Relaxed structures: I41/amd YSi2(001) on Fm-3m Li2S(110)

3 cells of YSi2(001) on 2 of Li2S(110), with [010] along [1-10]; the film is strained by +1.2% and −4.5% in the plane and +2.5% along its normal. The learned potential PET-MAD placed the film on the substrate, for up to three pairs of terminations. DFT then relaxed up to 6 Å on each side of the interface, with the rest of the substrate held and the rest of the film rigid, and the same atoms of each slab alone.

The interface (36 Li, 18 S, 24 Si and 12 Y atoms), relaxed in r2SCAN+rVV10:
90
Lattice="4.0021 0 0 0 11.3196 0 0 0 44.8" pbc="T T F"
S 0.004 0 6.603
S 0.004 5.66 6.603
Li 2.003 1.264 6.674
Li 2.004 4.395 6.668
Li 2.003 6.924 6.674
Li 2.004 10.054 6.668
S 2.002 2.831 8.533
S 2.002 8.49 8.533
Li 0.001 1.399 8.575
Li 0 4.262 8.576
Li 0.001 7.059 8.575
Li 0 9.922 8.576
S 0.001 0 10.581
Li 2.001 1.413 10.564
Li 2.003 4.248 10.563
S 0.001 5.66 10.581
Li 2.001 7.073 10.564
Li 2.003 9.908 10.563
Li 0 1.415 12.555
S 2.001 2.83 12.555
Li 0 4.245 12.555
Li 0 7.075 12.555
S 2.001 8.49 12.555
Li 0 9.905 12.555
S 0 0 14.556
Li 2.001 1.415 14.556
Li 2.001 4.245 14.556
S 0 5.66 14.556
Li 2.001 7.075 14.556
Li 2.001 9.905 14.556
Li 0 1.415 16.557
S 2.001 2.83 16.557
Li 0 4.245 16.557
Li 0 7.075 16.557
S 2.001 8.49 16.557
Li 0 9.905 16.557
Li 2.001 1.395 18.534
Li 2.002 4.261 18.535
S 0 5.679 18.553
Li 2.001 7.086 18.572
Li 2.001 9.89 18.572
S 0 11.297 18.552
Li 0.001 1.45 20.492
S 2.002 2.827 20.5
Li 0.001 4.204 20.495
Li 0.001 7.061 20.582
S 2.002 8.485 20.647
Li 0.001 9.908 20.578
S 0.001 0.128 22.476
Li 2.002 1.44 22.488
Li 2.002 4.207 22.495
S 0.001 5.52 22.484
Li 2.002 6.887 22.531
Li 2.002 10.083 22.527
Si 2.003 2.811 24.786
Si 2.003 7.236 25.106
Si 2.003 9.691 25.09
Y 0.002 0.638 25.227
Y 0.002 4.981 25.238
Y 0.002 8.475 26.736
Si 2.001 2.817 27.07
Si 2.003 6.491 27.342
Si 2.003 10.468 27.319
Si 2.005 1.052 28.6
Si 2.005 4.578 28.602
Si 2.004 8.485 28.746
Y 0.004 2.819 29.893
Y 0.004 6.553 29.893
Y 0.004 10.408 29.887
Si 2.006 0.933 31.05
Si 2.006 4.706 31.05
Si 2.006 8.479 31.05
Si 0.004 0.934 32.281
Si 0.004 4.707 32.281
Si 0.004 8.48 32.281
Y 2.006 2.819 33.449
Y 2.006 6.592 33.449
Y 2.006 10.366 33.449
Si 0.007 0.932 34.617
Si 0.007 4.705 34.617
Si 0.007 8.479 34.617
Si 0.008 2.818 35.956
Si 0.008 6.591 35.956
Si 0.008 10.364 35.956
Y 2.01 0.931 37.103
Y 2.01 4.704 37.103
Y 2.01 8.477 37.103
Si 0.008 2.813 38.255
Si 0.008 6.586 38.255
Si 0.008 10.36 38.255

The strained slab of I41/amd YSi2(001) alone (24 Si and 12 Y atoms), relaxed in r2SCAN+rVV10:
36
Lattice="4.0021 0 0 0 11.3196 0 0 0 26.88" pbc="T T F"
Si 2.003 2.814 6.803
Si 2.003 6.588 6.803
Si 2.003 10.361 6.803
Y 0.001 0.928 7.961
Y 0.001 4.701 7.961
Y 0.001 8.475 7.961
Si 2.002 2.815 9.091
Si 2.002 6.588 9.091
Si 2.002 10.361 9.091
Si 2.004 0.929 10.446
Si 2.004 4.702 10.446
Si 2.004 8.475 10.446
Y 0.003 2.816 11.623
Y 0.003 6.589 11.623
Y 0.003 10.362 11.623
Si 2.005 0.929 12.818
Si 2.005 4.702 12.818
Si 2.005 8.476 12.818
Si 0.003 0.93 14.049
Si 0.003 4.703 14.049
Si 0.003 8.476 14.049
Y 2.005 2.815 15.217
Y 2.005 6.589 15.217
Y 2.005 10.362 15.217
Si 0.006 0.928 16.385
Si 0.006 4.701 16.385
Si 0.006 8.475 16.385
Si 0.007 2.814 17.724
Si 0.007 6.587 17.724
Si 0.007 10.361 17.724
Y 2.009 0.927 18.871
Y 2.009 4.7 18.871
Y 2.009 8.473 18.871
Si 0.006 2.809 20.023
Si 0.006 6.583 20.023
Si 0.006 10.356 20.023
